Relaxed structures from a DFT study of these cases:
- the etch step (*Ge)2(*SiH)SiH + H(g) → (*Ge)2SiH2 + *SiH• (H• breaking the Si-Si dimer bond; Ge in place of two of the site's Si neighbours) on Si(100)-(2×1), with one H on each dimer atom
- the etch step H(g) → H (on the site's own Si), with the surface's Ge-Si parted (the first reaction of H• near the Si-Si dimer bond of (*Ge)2(*SiH)SiH; Ge in place of two of the site's Si neighbours) on Si(100)-(2×1), with one H on each dimer atom

They can include metastable forms and reference structures, such as a clean host or a free molecule. Learned potentials proposed many of the starting structures, and made any amorphous part.

A slab (Ge2H25Si54, net moment 1 μB), relaxed in r2SCAN+rVV10 with the first 32 atoms held:
81
Lattice="10.8715 0 0 0 10.8715 0 0 0 25" pbc="T T F"
H 0.806 0.806 6.005
H 6.239 0.804 6
H 1.912 1.912 6.005
H 7.35 1.914 6
H 3.524 3.524 6.005
H 8.957 3.522 6
H 4.63 4.63 6.005
H 10.068 4.632 6
H 0.804 6.239 6
H 6.242 6.242 6.005
H 7.348 7.348 6.005
H 1.914 7.35 6
H 3.522 8.957 6
H 8.959 8.959 6.005
H 4.632 10.068 6
H 10.066 10.066 6.005
Si 0 0 6.928
Si 5.436 0 6.928
Si 2.718 2.718 6.928
Si 8.154 2.718 6.928
Si 0 5.436 6.928
Si 5.436 5.436 6.928
Si 2.718 8.154 6.928
Si 8.154 8.154 6.928
Si 4.077 1.359 8.287
Si 9.513 1.359 8.287
Si 1.359 4.077 8.287
Si 6.795 4.077 8.287
Si 4.077 6.795 8.287
Si 9.513 6.795 8.287
Si 1.359 9.513 8.287
Si 6.795 9.513 8.287
Si 8.128 0.024 9.643
Si 5.459 2.69 9.64
Si 2.694 5.457 9.644
Si 0.017 8.13 9.637
Si 5.415 8.168 9.642
Si 2.732 10.867 9.638
Si 10.853 2.743 9.652
Si 8.188 5.407 9.652
Si 1.363 1.373 10.94
Si 4.069 4.061 10.911
Si 6.791 6.78 10.922
Si 9.505 9.506 10.911
Si 6.794 1.36 11.086
Si 9.534 4.08 11.109
Si 1.352 6.798 11.074
Si 4.079 9.529 11.051
Si 10.855 0.002 12.223
Si 5.427 5.398 12.229
Si 8.149 8.143 12.232
Si 2.744 2.715 12.267
Si 2.68 8.208 12.429
Si 8.148 2.724 12.49
Si 0.02 5.46 12.519
Si 5.437 10.851 12.474
Si 9.563 1.266 13.713
Si 4.012 1.392 13.731
Si 6.705 4.146 13.738
Ge 4.162 6.803 13.655
Si 9.426 6.873 13.737
Si 6.871 9.426 13.721
Si 1.258 9.594 13.715
Ge 1.478 4.017 13.829
Si 2.199 0.485 14.947
Si 10.353 8.664 14.949
Si 8.648 10.36 14.944
Si 0.465 2.154 14.951
Si 5.044 3.073 15.013
Si 7.639 5.938 14.955
Si 5.959 7.654 14.969
Si 3.122 4.355 15.588
H 3.34 5.698 16.189
H 2.577 0.087 16.335
H 0.078 2.508 16.348
H 5.609 2.519 16.281
H 8.021 5.552 16.346
H 10.746 8.286 16.339
H 8.264 10.748 16.333
H 5.562 8.039 16.355
H 2.535 3.534 16.698

A slab (Ge2H25Si54, net moment 1 μB), relaxed in r2SCAN+rVV10 with the first 32 atoms held:
81
Lattice="10.8715 0 0 0 10.8715 0 0 0 25" pbc="T T F"
H 0.806 0.806 6.006
H 6.239 0.804 6
H 1.912 1.912 6.006
H 7.35 1.914 6
H 3.524 3.524 6.006
H 8.957 3.522 6
H 4.63 4.63 6.006
H 10.068 4.632 6
H 0.804 6.239 6
H 6.242 6.242 6.006
H 7.348 7.348 6.006
H 1.914 7.35 6
H 3.522 8.957 6
H 8.959 8.959 6.006
H 4.632 10.068 6
H 10.066 10.066 6.006
Si 0 0 6.928
Si 5.436 0 6.928
Si 2.718 2.718 6.928
Si 8.154 2.718 6.928
Si 0 5.436 6.928
Si 5.436 5.436 6.928
Si 2.718 8.154 6.928
Si 8.154 8.154 6.928
Si 4.077 1.359 8.287
Si 9.513 1.359 8.287
Si 1.359 4.077 8.287
Si 6.795 4.077 8.287
Si 4.077 6.795 8.287
Si 9.513 6.795 8.287
Si 1.359 9.513 8.287
Si 6.795 9.513 8.287
Si 8.13 0.025 9.644
Si 5.463 2.691 9.646
Si 10.866 2.736 9.643
Si 8.16 5.42 9.643
Si 2.694 5.46 9.647
Si 0.021 8.133 9.64
Si 5.419 8.159 9.643
Si 2.734 10.866 9.643
Si 4.08 4.073 10.92
Si 9.512 9.514 10.916
Si 1.383 1.383 10.958
Si 9.514 4.08 11.043
Si 6.77 6.771 10.958
Si 4.074 9.511 11.043
Si 6.797 1.357 11.091
Si 1.354 6.799 11.08
Si 0.001 0.006 12.232
Si 8.148 8.153 12.232
Si 2.765 2.743 12.291
Si 5.41 5.389 12.291
Si 10.834 5.444 12.448
Si 2.71 8.191 12.448
Si 8.189 2.723 12.458
Si 5.43 10.836 12.458
Si 9.59 1.281 13.723
Si 4.02 1.382 13.732
Si 6.771 4.133 13.732
Si 9.434 6.876 13.718
Si 6.873 9.435 13.723
Si 1.277 9.591 13.718
Ge 1.392 4.03 13.769
Ge 4.124 6.762 13.768
Si 10.357 8.668 14.936
Si 8.655 10.371 14.933
Si 2.211 0.488 14.958
Si 0.491 2.173 14.98
Si 5.401 2.753 15
Si 7.665 5.943 14.958
Si 5.981 7.663 14.979
Si 2.649 5.504 15.146
H 1.688 6.466 15.764
H 6.132 2.022 16.079
H 2.59 0.093 16.346
H 3.354 4.798 16.251
H 8.06 5.563 16.346
H 10.725 8.3 16.334
H 8.28 10.745 16.328
H 0.107 2.53 16.377
H 5.623 8.046 16.377

A slab (Ge2H25Si54, net moment 1 μB), relaxed in r2SCAN+rVV10 with the first 32 atoms held:
81
Lattice="10.8715 0 0 0 10.8715 0 0 0 25" pbc="T T F"
H 0.806 0.806 6.005
H 6.239 0.804 6
H 1.912 1.912 6.005
H 7.35 1.914 6
H 3.524 3.524 6.005
H 8.957 3.522 6
H 4.63 4.63 6.005
H 10.068 4.632 6
H 0.804 6.239 6
H 6.242 6.242 6.005
H 7.348 7.348 6.005
H 1.914 7.35 6
H 3.522 8.957 6
H 8.959 8.959 6.005
H 4.632 10.068 6
H 10.066 10.066 6.005
Si 0 0 6.928
Si 5.436 0 6.928
Si 2.718 2.718 6.928
Si 8.154 2.718 6.928
Si 0 5.436 6.928
Si 5.436 5.436 6.928
Si 2.718 8.154 6.928
Si 8.154 8.154 6.928
Si 4.077 1.359 8.287
Si 9.513 1.359 8.287
Si 1.359 4.077 8.287
Si 6.795 4.077 8.287
Si 4.077 6.795 8.287
Si 9.513 6.795 8.287
Si 1.359 9.513 8.287
Si 6.795 9.513 8.287
Si 8.128 0.025 9.644
Si 5.462 2.692 9.645
Si 10.867 2.735 9.643
Si 8.16 5.419 9.643
Si 2.694 5.459 9.647
Si 0.021 8.133 9.64
Si 5.419 8.158 9.643
Si 2.735 10.865 9.643
Si 4.08 4.074 10.92
Si 9.511 9.514 10.916
Si 1.384 1.384 10.958
Si 9.515 4.078 11.042
Si 6.77 6.77 10.958
Si 4.075 9.511 11.042
Si 6.796 1.358 11.092
Si 1.354 6.8 11.08
Si 0.001 0.007 12.232
Si 8.146 8.153 12.232
Si 2.765 2.744 12.292
Si 5.41 5.389 12.292
Si 10.833 5.444 12.447
Si 2.709 8.192 12.447
Si 8.188 2.726 12.458
Si 5.428 10.837 12.458
Si 9.589 1.282 13.722
Si 4.022 1.384 13.734
Si 6.77 4.132 13.734
Si 9.432 6.876 13.717
Si 6.872 9.436 13.722
Si 1.278 9.593 13.718
Ge 1.391 4.031 13.768
Ge 4.122 6.763 13.768
Si 10.357 8.668 14.934
Si 8.654 10.371 14.933
Si 2.211 0.49 14.957
Si 0.489 2.174 14.979
Si 5.409 2.745 15.005
Si 7.664 5.943 14.957
Si 5.98 7.664 14.979
Si 2.654 5.5 15.148
H 1.699 6.455 15.783
H 6.163 1.991 16.053
H 3.372 4.782 16.236
H 2.588 0.093 16.346
H 8.06 5.565 16.346
H 10.726 8.299 16.332
H 8.28 10.745 16.329
H 0.106 2.532 16.376
H 5.621 8.048 16.376

A slab (Ge2H25Si54, net moment 1 μB), relaxed in r2SCAN+rVV10 with the first 32 atoms held:
81
Lattice="10.8715 0 0 0 10.8715 0 0 0 25" pbc="T T F"
H 0.806 0.806 6.005
H 6.239 0.804 6
H 1.912 1.912 6.005
H 7.35 1.914 6
H 3.524 3.524 6.005
H 8.957 3.522 6
H 4.63 4.63 6.005
H 10.068 4.632 6
H 0.804 6.239 6
H 6.242 6.242 6.005
H 7.348 7.348 6.005
H 1.914 7.35 6
H 3.522 8.957 6
H 8.959 8.959 6.005
H 4.632 10.068 6
H 10.066 10.066 6.005
Si 0 0 6.928
Si 5.436 0 6.928
Si 2.718 2.718 6.928
Si 8.154 2.718 6.928
Si 0 5.436 6.928
Si 5.436 5.436 6.928
Si 2.718 8.154 6.928
Si 8.154 8.154 6.928
Si 4.077 1.359 8.287
Si 9.513 1.359 8.287
Si 1.359 4.077 8.287
Si 6.795 4.077 8.287
Si 4.077 6.795 8.287
Si 9.513 6.795 8.287
Si 1.359 9.513 8.287
Si 6.795 9.513 8.287
Si 8.129 0.025 9.644
Si 5.462 2.692 9.645
Si 10.866 2.736 9.643
Si 8.159 5.42 9.643
Si 2.694 5.459 9.647
Si 0.021 8.133 9.64
Si 5.418 8.159 9.643
Si 2.734 10.866 9.643
Si 4.08 4.074 10.92
Si 9.511 9.514 10.915
Si 1.383 1.384 10.957
Si 9.514 4.079 11.042
Si 6.77 6.771 10.957
Si 4.075 9.511 11.042
Si 6.796 1.358 11.091
Si 1.354 6.799 11.08
Si 0.001 0.006 12.231
Si 8.147 8.152 12.231
Si 2.765 2.743 12.291
Si 5.411 5.389 12.291
Si 10.834 5.444 12.447
Si 2.71 8.191 12.447
Si 8.189 2.724 12.458
Si 5.43 10.836 12.458
Si 9.59 1.281 13.722
Si 4.021 1.383 13.733
Si 6.771 4.132 13.733
Si 9.433 6.876 13.718
Si 6.873 9.435 13.722
Si 1.278 9.592 13.718
Ge 1.392 4.03 13.769
Ge 4.123 6.761 13.769
Si 10.357 8.668 14.935
Si 8.654 10.371 14.932
Si 2.211 0.489 14.958
Si 0.49 2.174 14.979
Si 5.381 2.773 15.001
Si 7.664 5.943 14.958
Si 5.98 7.664 14.979
Si 2.644 5.509 15.147
H 1.679 6.475 15.753
H 6.082 2.072 16.12
H 2.589 0.093 16.346
H 3.341 4.813 16.262
H 8.06 5.565 16.346
H 10.725 8.301 16.333
H 8.279 10.746 16.328
H 0.105 2.531 16.377
H 5.623 8.049 16.377
